Relaxed point defects in AgMg2InS4 (Cm)

Each is one defect in a periodic cell, named by the atoms that it adds and removes. Nearby atoms may have rearranged, and its site needn't be the most stable one. Unless it was free, the lattice is the bulk crystal's, which may come from another functional.

S in place of one Mg atom (Ag6In6Mg11S25, charge -3, atomic moments summing to 0.6 μB), loosely relaxed in r2SCAN:
48
Lattice="4.1405 -6.099 6.2819 4.1405 6.099 6.2819 -10.6558 -6.099 6.2532" pbc="T T T"
In -2.357 -1.999 3.025
S -0.568 -2.797 4.434
S 1.765 -1.211 4.674
S -4.065 -1.952 4.757
Ag -3.076 -3.854 6.228
Ag -3.284 -0.065 6.236
Ag 4.012 1.846 6.231
Ag -10.408 -6.271 6.504
Mg 0.177 -1.885 6.613
Mg -7.305 -3.951 6.728
Mg -0.225 2.07 6.722
Mg -0.04 -5.944 6.764
S -1.151 -0.011 7.501
S -8.179 -5.996 7.567
S -0.995 -3.924 7.642
S 1.969 2.035 7.845
S -5.112 -3.894 7.882
S 2.168 -6.016 7.972
S 2.236 -1.959 8.106
In -5.811 -6.048 9.203
In -5.238 -1.981 9.406
In 2.198 -3.993 9.539
In 2.328 0.156 9.489
Mg -1.975 -7.931 9.804
Mg -1.746 -4.074 9.919
Mg -1.62 0.047 9.861
Mg 5.734 -2.045 9.997
Mg 5.756 2.469 10.009
S -2.963 -10.119 10.516
S -3.19 -5.965 10.607
S 4.384 -3.956 10.64
S -2.94 -1.959 10.576
S 4.576 0.054 10.599
S -6.961 -10.425 11.142
S 0.375 -4.057 11.146
S 0.481 0.148 11.091
S -6.913 -2.082 11.178
S -6.989 -6.505 11.423
Ag 0.834 -1.945 12.472
Ag -6.319 -8.676 12.776
Mg -3.296 -2.012 13.044
Mg -3.354 -5.978 13.069
S -4.471 -3.972 13.849
S 3.004 -1.895 13.794
S -4.231 -8.075 13.914
S -1.121 -6.056 14.22
S -1.088 -2.153 14.219
In -1.114 -4.089 15.728

S in place of one In atom (Ag6In5Mg12S25, charge +1), loosely relaxed in r2SCAN:
48
Lattice="4.1405 -6.099 6.2819 4.1405 6.099 6.2819 -10.6558 -6.099 6.2532" pbc="T T T"
In -2.023 -2.018 3.195
Mg 1.481 -0.002 3.556
S 0.269 -2.013 4.343
S 0.265 2.007 4.343
S -7.128 -4.099 4.361
S -3.862 -1.964 4.777
Ag -3.376 -3.968 6.198
Ag -10.593 -6.103 6.288
Ag 4.113 -2.194 6.317
Ag -3.264 -0.003 6.284
Ag 4.123 2.211 6.325
Mg -0.073 -6.102 6.814
Mg -0.082 -2.036 6.84
Mg -0.081 2.032 6.84
Mg -7.347 -4.046 6.864
S -1.173 -4.073 7.479
S -8.433 -6.102 7.561
S -1.134 -0.002 7.554
S 2.166 -6.101 7.984
S -5.153 -3.909 7.965
S 2.144 -2.036 8.006
S 2.146 2.031 8.004
In 2.112 -4.087 9.479
In -5.22 -2.005 9.464
In 2.152 -0.003 9.493
Mg -1.823 -8.196 9.79
S -5.226 -6.103 9.769
Mg -1.827 -4.014 9.789
Mg 5.651 -2.038 9.908
Mg -1.693 -0.005 9.905
Mg 5.656 2.031 9.911
S -3.213 -6.105 10.649
S -2.988 -2.01 10.644
S 4.408 -0.003 10.611
S -7.035 -10.209 11.107
S 0.274 -4.141 11.062
S -7.038 -1.993 11.1
S 0.402 0 11.135
S -6.581 -6.093 11.209
Ag 0.762 -2.13 12.479
Mg -3.202 -2.058 13.148
Mg -3.343 -6.104 13.233
S -4.41 -8.157 13.832
S -4.403 -4.048 13.835
S 2.967 -2.031 13.761
S -1.1 -6.101 14.262
S -1.012 -2.194 14.254
In -1.081 -4.102 15.75

Ag in place of one S atom (Ag7In6Mg12S23, charge +1), loosely relaxed in r2SCAN:
48
Lattice="4.1405 -6.099 6.2819 4.1405 6.099 6.2819 -10.6558 -6.099 6.2532" pbc="T T T"
In -1.792 -1.895 2.967
Mg 1.692 0.002 3.629
S 0.356 -2.017 4.288
S 0.356 2.022 4.292
S -7.048 -4.062 4.389
S -3.539 -2.014 4.734
Ag -3.175 0.022 6.252
Ag -3.361 -3.878 6.388
Mg -0.065 -2.061 6.739
Mg -0.052 2.063 6.745
Mg -7.469 -4.093 6.883
Ag 3.518 -6.096 6.983
S -8.692 -6.098 7.486
S -1.003 -4.203 7.535
S -1.012 0.004 7.613
S 2.176 -2.091 7.84
S 2.186 2.096 7.849
Ag 0.832 -6.094 7.94
S -5.234 -4.048 8.111
In 2.357 -4.199 9.239
In 2.105 0 9.16
In -5.099 -6.104 9.564
In -5.242 -1.985 9.618
Mg -1.601 -4.055 9.937
Mg 5.735 -2 9.947
Mg 5.731 2.002 9.944
Mg -1.59 -8.14 9.959
Mg -1.657 -0.001 9.954
S 4.299 -0.001 10.469
S -2.833 -6.098 10.657
S -2.91 -2.037 10.668
S 0.591 -4.074 10.989
S 0.569 -0.012 11.133
S -6.903 -6.104 11.15
S -7.029 -10.328 11.269
S -7.024 -1.871 11.272
Mg 2.723 -0.009 12.338
Ag -6.39 -8.199 12.501
Ag -6.391 -4.007 12.493
Ag 0.817 -2.295 12.715
Mg -3.189 -6.097 13.162
Mg -3.328 -2.006 13.162
S 3.148 -1.895 13.836
S -4.293 -8.113 13.867
S -4.294 -4.084 13.865
S -0.968 -6.097 14.351
S -1.088 -2.056 14.385
In -1.103 -4.112 15.902

Ag in place of one S atom (Ag7In6Mg12S23, charge -1), loosely relaxed in r2SCAN:
48
Lattice="4.1405 -6.099 6.2819 4.1405 6.099 6.2819 -10.6558 -6.099 6.2532" pbc="T T T"
Ag -0.058 -0.012 0.128
In -2.136 -2.119 3.078
Mg 1.307 -0.009 3.536
S 0.207 -2.088 4.233
S -7.094 -4.091 4.351
S -3.833 -2.141 4.847
Ag 3.037 -0.036 5.676
Ag -3.295 -4.129 6.353
Mg -0.073 -1.963 6.704
Mg -0.06 1.981 6.725
Mg -0.044 -6.093 6.818
Mg -7.316 -4.082 6.858
S -8.466 -6.111 7.545
S -1.073 -4.021 7.529
S -1.194 0.007 7.5
S 2.223 -1.775 7.652
S 2.2 1.935 7.796
S 2.119 -6.095 8.042
S -5.202 -4.137 8.132
In 2.001 -3.88 9.348
In -5.187 -2.046 9.436
In 2.154 0.008 9.383
Mg -1.757 -8.114 9.866
In -5.605 -6.101 9.95
Mg -1.761 -4.096 9.873
Mg 5.677 -2.057 9.9
Mg -1.688 -0.007 9.857
Mg 5.674 2.024 9.885
S -2.982 -6.109 10.63
S 4.383 -4.047 10.551
S -2.959 -2.019 10.629
S 4.404 -0.011 10.583
S -7.002 -10.25 11.052
S -7.002 -1.977 11.065
S 0.423 -0.021 11.063
S 0.277 -4.028 11.152
Ag 0.897 -6.131 12.326
Ag -6.27 -8.527 12.587
Ag -6.33 -3.725 12.611
Ag 0.84 -2.039 12.616
Mg -3.128 -6.1 13.058
Mg -3.172 -2.037 13.133
S -4.244 -8.111 13.837
S -4.264 -4.098 13.822
S 3.059 -2.059 13.807
S -0.972 -6.111 14.268
S -1.063 -1.972 14.414
In -1.037 -4.067 15.708

Ag in place of one S atom (Ag7In6Mg12S23, charge -3), loosely relaxed in r2SCAN:
48
Lattice="4.1405 -6.099 6.2819 4.1405 6.099 6.2819 -10.6558 -6.099 6.2532" pbc="T T T"
In -2.109 -1.848 2.791
Mg 1.557 0.027 3.688
S 0.15 -1.929 4.211
S -6.923 -4.042 4.348
S 0.584 2.109 4.574
S -3.651 -1.891 4.741
S 2.277 -4.2 5.777
Ag -3.236 -3.856 6.184
Ag 4.047 2.02 6.202
Ag 4.102 -2.447 6.286
Mg -0.142 -6.2 6.691
Mg 0.132 -2.241 6.715
Mg -7.374 -4.067 6.774
Mg 0.021 1.957 6.931
Ag 2.407 -5.983 7.422
S -8.569 -6.057 7.516
S -1.159 -4.165 7.543
S -1.031 -0.151 7.55
S -5.212 -4.099 8.034
S 2.139 -1.958 8.057
S 2.2 1.888 8.072
In -5.197 -1.991 9.406
In -5.225 -6.142 9.485
In 2.337 -4.246 9.516
In 1.954 -0.092 9.521
Mg -1.629 -8.123 9.931
Mg -1.652 -4.063 9.904
Mg -1.687 -0.005 9.879
Mg 5.323 2.006 9.92
Mg 5.791 -2.004 9.991
S 4.239 -0.147 10.526
S -2.968 -6.092 10.629
S -2.966 -2.047 10.634
S 0.368 -3.921 11.14
S -6.957 -6.284 11.167
S -6.863 -1.86 11.171
S 0.29 0.078 11.26
Ag -6.11 -11.589 11.976
Ag 1.02 -5.916 12.499
Ag 0.775 -1.975 12.665
Mg -3.267 -6.121 13.135
Mg -3.354 -2.045 13.136
S -4.383 -8.167 13.825
S 2.96 -2.111 13.845
S -4.412 -4.105 13.891
S -1.026 -6.168 14.15
S -1.186 -2.042 14.333
In -1.256 -4.116 16.023

Ag in place of one S atom (Ag7In6Mg12S23, charge -2, atomic moments summing to 0.6 μB), loosely relaxed in r2SCAN:
48
Lattice="4.1405 -6.099 6.2819 4.1405 6.099 6.2819 -10.6558 -6.099 6.2532" pbc="T T T"
In -1.998 -1.872 3.037
Mg 1.579 -0.003 3.644
S -6.926 -4.003 4.294
S 0.264 -1.99 4.29
S 0.422 2.046 4.438
S -3.665 -1.99 4.834
S 2.134 -4.364 5.899
Ag 4.072 1.986 6.225
Ag -3.29 -4.02 6.264
Ag -3.189 0.056 6.289
Mg -0.029 -5.911 6.591
Mg -7.389 -4.074 6.736
Mg 0.115 -2.168 6.771
Mg 0.009 2.064 6.873
S -8.61 -6.067 7.471
S -1.001 -0.052 7.538
Ag 2.537 -6.043 7.609
S -1.185 -4.05 7.604
S 2.197 -1.975 8.034
S 2.179 1.981 8.049
S -5.256 -4.09 8.052
In -5.223 -1.993 9.437
In -5.203 -6.138 9.499
In 2.194 -4.116 9.512
In 1.926 -0.043 9.454
Mg -1.582 -8.081 9.877
Mg 5.707 -2.06 9.863
Mg -1.71 0.016 9.856
Mg 5.381 1.933 9.932
Mg -1.658 -4.035 9.961
S 4.212 -0.174 10.447
S -2.945 -6.084 10.637
S -2.989 -2.021 10.643
S -6.971 -1.928 11.129
S -6.964 -6.305 11.163
S 0.396 -3.957 11.215
S 0.286 -0.005 11.222
Ag -6.528 -8.7 12.239
Ag 0.927 -1.987 12.726
Mg -3.274 -6.127 13.142
Mg -3.332 -2.038 13.15
S -4.433 -8.182 13.726
S 3.162 -1.898 13.806
S -4.399 -4.097 13.897
S -1.06 -6.11 14.254
S -1.126 -2.032 14.314
In -1.233 -4.025 16.084
Ag -2.055 -5.59 18.187

Ag in place of one Mg atom (Ag7In6Mg11S24, charge -1), relaxed in r2SCAN:
48
Lattice="4.1405 -6.099 6.2819 4.1405 6.099 6.2819 -10.6558 -6.099 6.2532" pbc="T T T"
In -1.989 -2.037 3.228
Ag 1.543 -0.002 3.615
S -7.135 -4.055 4.298
S 0.206 -2.103 4.368
S -3.802 -2.036 4.84
Ag 4.142 -6.089 6.29
Ag -3.274 -4.062 6.276
Mg -0.038 -6.097 6.815
Mg -7.427 -4.081 6.806
Mg -0.063 -2.03 6.809
Mg -0.064 2.037 6.806
S -8.477 -6.098 7.425
S -1.121 -4.073 7.536
S -1.132 0.004 7.548
S 2.143 -6.096 8.024
S -5.224 -4.073 8.019
S 2.144 -2.033 8.007
S 2.143 2.035 8.005
In -5.28 -6.1 9.525
In 2.149 -4.059 9.513
In -5.287 -2.041 9.49
In 2.139 0.004 9.475
Mg -1.727 -8.125 9.865
Mg -1.729 -4.071 9.864
Mg 5.657 -2.06 9.896
Mg -1.734 -0.001 9.88
Mg 5.659 2.065 9.893
S -2.969 -6.099 10.604
S 4.346 -3.994 10.648
S -2.997 -2.044 10.581
S 4.404 0.002 10.601
S -7.058 -10.155 11.121
S 0.335 -4.068 11.123
S -7.059 -2.033 11.125
S 0.357 0 11.116
S -6.964 -6.097 11.204
Ag -6.483 -8.141 12.576
Ag 0.861 -6.102 12.554
Ag -6.481 -4.049 12.569
Ag 0.867 -2.038 12.553
Mg -3.303 -6.099 13.087
Mg -3.286 -2.017 13.087
S -4.326 -8.14 13.829
S -4.325 -4.059 13.825
S 3.017 -2.021 13.818
S -1.099 -6.096 14.301
S -1.082 -2.026 14.296
In -1.143 -4.055 15.772

Ag in place of one In atom (Ag7In5Mg12S24, charge -2), relaxed in r2SCAN:
48
Lattice="4.1405 -6.099 6.2819 4.1405 6.099 6.2819 -10.6558 -6.099 6.2532" pbc="T T T"
In -2.021 -2.039 3.206
Mg 1.564 -0.001 3.6
S -7.131 -4.07 4.321
S 0.243 -2.044 4.32
S 0.241 2.041 4.319
S -3.762 -2.049 4.854
Ag -3.308 -4.064 6.359
Mg -0.062 -6.099 6.832
Mg -7.395 -4.067 6.847
Mg -0.021 -2.023 6.812
Mg -0.023 2.023 6.812
S -8.551 -6.101 7.493
S -1.11 -0.001 7.548
S -1.089 -4.05 7.556
S 2.147 -6.099 8.01
S -5.25 -4.048 7.996
S 2.174 -2.037 8.013
S 2.171 2.039 8.013
In -5.27 -2.094 9.432
In 2.117 -4.06 9.487
In 2.127 0.001 9.475
Ag -5.273 -6.116 9.624
Mg -1.746 -8.087 9.916
Mg -1.748 -4.112 9.916
Mg 5.681 -2.039 9.876
Mg -1.732 -0.003 9.9
Mg 5.686 2.038 9.876
S -2.994 -2.033 10.604
S 4.396 0 10.618
S -2.889 -6.1 10.668
S -7.048 -10.183 11.093
S 0.377 -4.059 11.135
S -7.052 -2.024 11.094
S 0.378 -0.001 11.131
S -7.203 -6.107 11.211
Ag -6.495 -8.108 12.47
Ag -6.5 -4.103 12.464
Ag 8.26 -0.005 12.544
Ag 0.835 -6.103 12.585
Ag 0.839 -2.038 12.627
Mg -3.294 -6.098 13.055
Mg -3.255 -2.036 13.129
S -4.388 -8.134 13.804
S -4.395 -4.066 13.802
S 3.052 -2.049 13.837
S -1.109 -6.102 14.311
S -1.105 -2.063 14.268
In -1.126 -4.012 15.712

Ag in place of one In atom (Ag7In5Mg12S24, charge -1, atomic moments summing to 0.8 μB), relaxed in r2SCAN:
48
Lattice="4.1405 -6.099 6.2819 4.1405 6.099 6.2819 -10.6558 -6.099 6.2532" pbc="T T T"
In -2.018 -2.039 3.201
Mg 1.51 -0.004 3.578
S -7.117 -4.068 4.334
S 0.249 -2.047 4.33
S 0.25 2.039 4.329
S -3.752 -2.051 4.858
Ag -3.322 -4.065 6.354
Mg -0.072 -6.1 6.841
Mg -7.401 -4.067 6.846
Mg -0.046 -2.029 6.828
Mg -0.048 2.026 6.827
S -8.577 -6.097 7.483
S -1.102 -4.057 7.564
S -1.122 -0.002 7.551
S 2.156 -6.1 8.003
S -5.253 -4.055 8.005
S 2.174 -2.035 8.006
S 2.172 2.03 8.006
In -5.218 -2.093 9.436
In 2.122 -4.065 9.485
In 2.135 -0.003 9.484
Ag -5.305 -6.103 9.583
Mg -1.739 -8.077 9.921
Mg -1.738 -4.121 9.922
Mg 5.669 -2.041 9.883
Mg -1.713 -0.002 9.902
Mg 5.668 2.036 9.881
S -2.977 -2.033 10.618
S 4.411 -0.002 10.624
S -2.913 -6.099 10.667
S -7.028 -10.139 11.104
S 0.389 -4.058 11.143
S -7.028 -2.07 11.11
S 0.39 -0.001 11.14
S -7.179 -6.107 11.185
Ag -6.49 -8.091 12.444
Ag -6.493 -4.127 12.446
Ag 0.828 -6.106 12.575
Ag 0.82 -2.036 12.628
Mg -3.274 -6.097 13.054
Mg -3.26 -2.029 13.129
S -4.398 -8.126 13.806
S -4.401 -4.068 13.804
S 3.037 -2.044 13.845
S -1.106 -6.1 14.331
S -1.11 -2.047 14.285
In -1.076 -4.009 15.716
Ag -2.417 -6.103 18.737

Mg in place of one S atom (Ag6In6Mg13S23, charge +2), relaxed in r2SCAN:
48
Lattice="4.1405 -6.099 6.2819 4.1405 6.099 6.2819 -10.6558 -6.099 6.2532" pbc="T T T"
In -2.063 -1.636 3.075
Mg 1.582 0.002 3.746
S 0.208 -1.97 4.315
S 0.206 1.972 4.321
S -7.096 -4.058 4.427
S -3.717 -1.958 4.865
Ag 4.109 -2.026 6.432
Ag -3.178 0.025 6.386
Ag 4.103 2.007 6.425
Ag -3.251 -3.78 6.468
Mg -0.067 -2.119 6.773
Mg -0.049 2.114 6.78
Mg -7.321 -4.02 6.916
S -1.031 -4.163 7.595
S -8.282 -6.094 7.692
S -0.914 0 7.752
S 2.123 -2.194 8.033
S 2.136 2.184 8.048
S -5.18 -4.03 8.181
In 1.528 -0.009 9.093
In 2.08 -4.473 9.348
In -5.203 -6.099 9.641
In -5.248 -1.997 9.617
Mg 5.497 -2.106 9.811
Mg 5.501 2.108 9.81
Mg -1.687 -8.101 9.946
Mg -1.702 -4.085 9.931
Mg -1.694 0.002 10.099
S -2.938 -6.095 10.69
S -2.962 -2.032 10.71
S 4.433 0.001 10.674
S 0.414 -4.12 11.124
S -7.16 -10.24 11.239
S -7 -6.109 11.237
S -7.162 -1.964 11.246
S 0.509 -0.016 11.321
Mg 6.315 -0.007 12.181
Ag -5.789 -0.001 12.274
Mg 2.752 -0.005 12.496
Ag 0.933 -2.402 12.809
Mg -3.247 -6.092 13.162
Mg -3.177 -2.069 13.198
S -4.332 -8.13 13.832
S -4.335 -4.056 13.828
S 3.141 -1.931 13.891
S -1.034 -6.093 14.406
S -1.029 -2.065 14.453
In -1.106 -4.091 15.9

Mg in place of one S atom (Ag6In6Mg13S23, charge +4), loosely relaxed in r2SCAN:
48
Lattice="4.1405 -6.099 6.2819 4.1405 6.099 6.2819 -10.6558 -6.099 6.2532" pbc="T T T"
Mg 0.554 -0.004 3.006
In -2.131 -2.135 3.167
S 0.151 -2.031 4.28
S -3.8 -2.07 4.874
Ag -3.207 -4.045 6.337
Ag -3.131 -0.06 6.27
Ag 4.081 -2.634 6.548
Ag 4.131 2.664 6.472
Mg 0.06 -6.094 6.761
Mg -7.617 -4.003 6.758
Mg -0.157 -1.976 6.752
Mg -0.117 1.969 6.751
S -1.014 -4.087 7.495
S -8.431 -6.107 7.579
S -1.091 0.007 7.707
S -5.369 -3.95 7.883
Mg 4.355 0.006 7.872
S 2.112 -1.903 7.971
S 2.161 1.871 7.95
S 2.314 -6.094 8.051
In -4.816 -6.09 8.828
In -5.225 -1.99 9.449
In 2.008 -3.973 9.479
In 1.702 -0.002 9.613
Mg -1.665 -8.169 9.814
Mg -1.672 -4.035 9.812
Mg 5.61 -2.101 9.981
Mg -1.85 -0.004 10.002
Mg 5.586 2.107 9.965
S -2.984 -6.104 10.446
S 4.265 0.001 10.416
S -3.041 -10.097 10.613
S 4.307 -4.068 10.56
S -3.046 -2.105 10.608
S -7.063 -10.154 10.967
S -7.066 -1.878 11.031
S 0.326 -4.123 11.165
S 0.157 -0.051 11.399
Ag -6.378 -12.051 12.477
Ag 1 -2.177 12.6
Mg -3.129 -6.102 12.944
Mg -3.455 -2.102 13.036
S -4.516 -7.938 13.822
S -4.523 -4.263 13.808
S 3.167 -2.02 13.785
S -1.186 -2.125 14.124
S -1.039 -6.095 14.218
In -1.057 -4.08 15.697

Mg in place of one S atom (Ag6In6Mg13S23, charge -2), loosely relaxed in r2SCAN:
48
Lattice="4.1405 -6.099 6.2819 4.1405 6.099 6.2819 -10.6558 -6.099 6.2532" pbc="T T T"
Mg 0.521 -0.037 2.975
In -2.307 -2.017 3.263
S -0.016 -2.075 4.281
S -7.11 -4.047 4.387
S 0.389 1.931 4.477
S -3.915 -2.212 5.041
Mg 3.806 1.367 6.274
Ag -3.446 -0.151 6.388
Ag -3.181 -4.181 6.603
Mg 0.02 -1.755 6.722
Mg 0.083 -5.98 6.897
Mg -7.347 -4.121 6.911
S 2.295 -0.79 6.885
Mg -0.029 1.994 6.934
S -8.739 -6.079 7.216
S -0.878 -3.872 7.628
S -1.275 0.053 7.655
S 2.132 2.126 8.11
S -5.236 -4.227 8.195
S 2.243 -5.917 8.296
In 2.232 -0.411 9.374
In -5.227 -2.201 9.558
In 2.165 -3.401 9.741
Mg -1.752 -8.069 9.947
In -7.386 -7.245 9.91
Mg 5.64 2.134 9.906
Mg -1.518 -4.01 10.006
Mg -1.652 0.013 10.023
Mg 5.744 -2.13 10.081
Ag -5.154 -5.746 10.376
S -2.951 -2.042 10.682
S 4.515 -0.02 10.665
S -2.675 -5.999 10.757
S 0.515 0.047 11.124
S -7.038 -10.025 11.198
S -6.973 -2.422 11.32
S 0.449 -4.098 11.387
Ag -5.99 -7.569 12.298
Ag 7.884 -0.097 12.362
Ag 0.804 -1.939 12.703
Mg -3.34 -6.139 13.101
Mg -3.432 -2.134 13.146
S -4.667 -4.167 13.757
S 3.125 -1.938 13.895
S -4.287 -8.216 13.997
S -1.264 -2.155 14.348
S -1.218 -6.197 14.49
In -1.082 -4.104 15.823

Mg in place of one S atom (Ag6In6Mg13S23, charge +3, atomic moments summing to 0.6 μB), loosely relaxed in r2SCAN:
48
Lattice="4.1405 -6.099 6.2819 4.1405 6.099 6.2819 -10.6558 -6.099 6.2532" pbc="T T T"
Mg 0.546 0.002 2.975
In -2.16 -2.14 3.137
S 0.137 -2.033 4.25
S -3.806 -2.092 4.864
Ag -3.137 -0.046 6.215
Ag -3.24 -4.033 6.413
Ag 4.189 -2.598 6.396
Mg 0.026 -6.094 6.72
Mg -0.128 -1.982 6.731
Mg -0.109 1.977 6.729
Mg -7.483 -4.01 6.798
S -8.443 -6.105 7.545
S -0.984 -4.076 7.509
S -1.075 0.003 7.684
Mg 4.371 -0.003 7.809
S 2.165 -1.904 7.905
S 2.191 1.883 7.89
S 2.3 -6.093 8.031
S -5.309 -4.05 7.991
In 1.979 -3.964 9.441
In -5.2 -2.032 9.414
In 1.663 -0.001 9.516
In -5.416 -6.102 9.57
Mg -1.719 -8.117 9.822
Mg -1.725 -4.087 9.825
Mg 5.574 2.102 9.928
Mg 5.609 -2.093 9.955
Mg -1.824 -0.003 10.006
S 4.254 0.001 10.378
S -2.986 -6.105 10.513
S 4.29 -4.06 10.533
S -3.02 -10.107 10.621
S -3.022 -2.095 10.62
S -7.073 -10.19 10.923
S -7.063 -1.877 10.995
S 0.327 -4.07 11.159
S 0.21 -0.028 11.366
Ag -6.37 -12.06 12.441
Ag -6.453 -3.528 12.568
Ag 0.931 -2.138 12.684
Mg -3.069 -6.103 12.94
Mg -3.34 -2.099 13.074
S -4.488 -7.948 13.811
S -4.502 -4.26 13.787
S 3.177 -2.026 13.79
S -0.99 -6.101 14.225
S -1.153 -2.031 14.244
In -1.035 -4.051 15.66

Mg in place of one S atom (Ag6In6Mg13S23, charge -1, atomic moments summing to 0.5 μB), loosely relaxed in r2SCAN:
48
Lattice="4.1405 -6.099 6.2819 4.1405 6.099 6.2819 -10.6558 -6.099 6.2532" pbc="T T T"
Mg 0.394 0.093 2.994
In -2.243 -1.961 3.324
S 0.124 -2.017 4.247
S -7.121 -4.081 4.406
S 0.34 2.008 4.501
S -3.884 -2.173 5.06
Ag -3.353 -0.125 6.402
Mg 3.697 1.487 6.359
Ag -3.136 -4.164 6.58
Mg 0.097 -1.734 6.707
Mg 0.029 -5.984 6.895
Mg -7.341 -4.155 6.917
S 2.368 -0.683 6.867
Mg -0.065 2.062 6.969
S -8.647 -6.178 7.415
S -0.848 -3.841 7.616
S -1.207 0.051 7.661
S -5.215 -4.239 8.164
S 2.093 2.19 8.168
S 2.22 -5.885 8.294
In 2.206 -0.393 9.377
In -5.22 -2.222 9.531
In 2.099 -3.356 9.737
In -7.264 -7.209 9.792
Mg 5.607 2.048 9.896
Mg -1.744 -8.093 9.983
Mg -1.541 -4.042 9.978
Mg -1.64 -0.001 10.018
Mg 5.736 -2.107 10.054
Ag -5.105 -5.735 10.305
S -2.954 -2.059 10.644
S 4.481 -0.036 10.672
S -2.712 -6.026 10.809
S 0.508 0.071 11.14
S -7.057 -10.094 11.173
S -6.969 -2.405 11.303
S 0.413 -4.112 11.377
Ag -6.077 -7.692 12.27
Ag 7.963 -0.104 12.437
Ag 0.77 -1.944 12.667
Mg -3.451 -2.254 13.051
Mg -3.297 -6.176 13.159
S -4.717 -4.24 13.73
S -4.323 -8.242 13.945
S 3.041 -1.908 13.917
S -1.325 -2.235 14.305
S -1.177 -6.227 14.475
In -1.077 -4.152 15.825

Mg in place of one Ag atom (Ag5In6Mg13S24, charge +1), relaxed in r2SCAN:
48
Lattice="4.1405 -6.099 6.2819 4.1405 6.099 6.2819 -10.6558 -6.099 6.2532" pbc="T T T"
In -1.994 -2.067 3.222
Mg 1.526 0 3.602
S -7.134 -4.068 4.331
S 0.279 -2.036 4.325
S 0.277 2.037 4.325
S -3.77 -2.024 4.845
Mg 3.991 -6.095 6.285
Ag -3.275 -4.058 6.285
Ag 4.144 -2.015 6.309
Ag -3.246 -0.005 6.286
Ag 4.143 2.023 6.295
Mg -0.099 -6.097 6.82
Mg -7.454 -4.059 6.811
Mg -0.05 -2.029 6.824
Mg -0.05 2.032 6.824
S -8.68 -6.096 7.432
S -1.119 -4.056 7.545
S -1.102 0.002 7.549
S 2.175 -6.096 7.983
S -5.265 -4.076 8.022
S 2.169 -2.029 8.008
S 2.169 2.03 8.007
In -5.214 -6.099 9.519
In 2.144 -4.03 9.506
In -5.236 -2.03 9.465
In 2.117 0.001 9.495
Mg -1.709 -8.134 9.879
Mg -1.71 -4.059 9.879
Mg 5.665 -2.017 9.91
Mg -1.708 0 9.878
Mg 5.67 2.02 9.909
S -2.967 -6.097 10.622
S -2.996 -2.029 10.614
S 4.397 0.003 10.627
S -7.045 -6.1 11.094
S 0.369 -4.082 11.129
S 0.359 -0.003 11.149
S -7.01 -10.223 11.163
S -7.012 -1.968 11.163
Ag 0.866 -2.048 12.564
Mg -3.306 -6.096 13.104
Mg -3.315 -2.036 13.094
S -4.364 -8.134 13.836
S -4.369 -4.061 13.832
S 3.022 -2.04 13.826
S -1.092 -6.095 14.286
S -1.124 -2.02 14.3
In -1.092 -4.062 15.746

In in place of one S atom (Ag6In7Mg12S23, charge +1), loosely relaxed in r2SCAN:
48
Lattice="4.1405 -6.099 6.2819 4.1405 6.099 6.2819 -10.6558 -6.099 6.2532" pbc="T T T"
Mg 0.489 -0.009 2.915
In -2.173 -2.134 3.223
S 0.2 -2.063 4.247
S -7.085 -4.076 4.336
S -3.816 -2.129 4.949
In 2.906 0.008 5.403
Ag -3.162 -4.162 6.407
Ag 4.254 -2.446 6.478
Ag 4.231 2.453 6.511
Mg 0.042 -6.1 6.787
Mg -7.319 -4.065 6.827
Mg -0.064 -1.981 6.751
Mg -0.077 1.982 6.751
S -8.469 -6.101 7.506
S -1.147 -0.002 7.533
S -0.946 -4.067 7.572
S 2.179 -1.992 7.939
S -5.164 -4.112 8.041
S 2.155 1.995 7.956
S 2.309 -6.1 8.097
In -5.156 -2.073 9.428
In 1.974 -3.96 9.499
In 2.158 -0.004 9.495
In -5.393 -6.103 9.781
Mg 5.656 -2.046 9.835
Mg 5.663 2.037 9.838
Mg -1.712 -8.128 9.889
Mg -1.707 -4.076 9.887
Mg -1.68 -0.005 9.889
S 4.344 -4.053 10.528
S -2.893 -6.101 10.605
S -2.944 -2.033 10.619
S 4.444 -0.004 10.583
S -7.026 -10.139 11.035
S -7.031 -2.09 11.025
S 0.416 -0.01 11.137
S 0.331 -3.995 11.225
Ag -6.424 -0.022 12.334
Ag 0.866 -6.113 12.476
Ag 0.973 -1.966 12.682
Mg -3.156 -6.098 13.032
Mg -3.177 -2.038 13.111
S -4.283 -8.105 13.788
S -4.289 -4.093 13.788
S 3.187 -2.031 13.856
S -1.033 -6.103 14.306
S -1.022 -1.999 14.327
In -1.017 -4.037 15.714

In in place of one S atom (Ag6In7Mg12S23, charge +3), loosely relaxed in r2SCAN:
48
Lattice="4.1405 -6.099 6.2819 4.1405 6.099 6.2819 -10.6558 -6.099 6.2532" pbc="T T T"
Mg 0.484 -0.004 2.981
In -2.138 -2.124 3.278
S -7.136 -4.061 4.348
S 0.202 -2.05 4.318
S -3.814 -2.038 4.974
In 3.314 0.038 5.596
Ag -3.155 -4.062 6.331
Ag -3.223 0.008 6.339
Ag 4.14 -2.474 6.552
Ag 4.17 2.53 6.572
Mg 0.032 -6.103 6.831
Mg -7.488 -4.056 6.798
Mg -0.146 -2.03 6.808
Mg -0.151 2.024 6.81
S -8.494 -6.097 7.562
S -1.029 -4.104 7.607
S -1.108 -0.004 7.606
S -5.254 -4.016 7.957
S 2.095 -1.979 8.023
S 2.098 1.968 8.012
S 2.302 -6.104 8.134
In -4.805 -6.104 9.054
In -5.209 -2.007 9.496
In 1.994 -3.989 9.564
In 2.082 -0.004 9.612
Mg -1.682 -8.179 9.917
Mg -1.685 -4.015 9.917
Mg 5.581 -2.034 9.876
Mg -1.721 0 9.93
Mg 5.602 2.026 9.896
S -2.94 -6.095 10.607
S 4.336 -4.058 10.601
S -3 -2.036 10.63
S 4.387 -0.002 10.63
S -7.071 -10.154 11.082
S -7.087 -2.072 11.053
S 0.325 0.006 11.243
S 0.319 -4.05 11.263
Ag -6.45 -0.031 12.383
Ag 0.968 -2.018 12.623
Mg -3.252 -6.097 13.103
Mg -3.344 -2.038 13.083
S -4.379 -8.093 13.812
S -4.367 -4.098 13.829
S 3.106 -2.001 13.886
S -1.117 -2.092 14.246
S -1.089 -6.099 14.3
In -1.069 -4.099 15.79
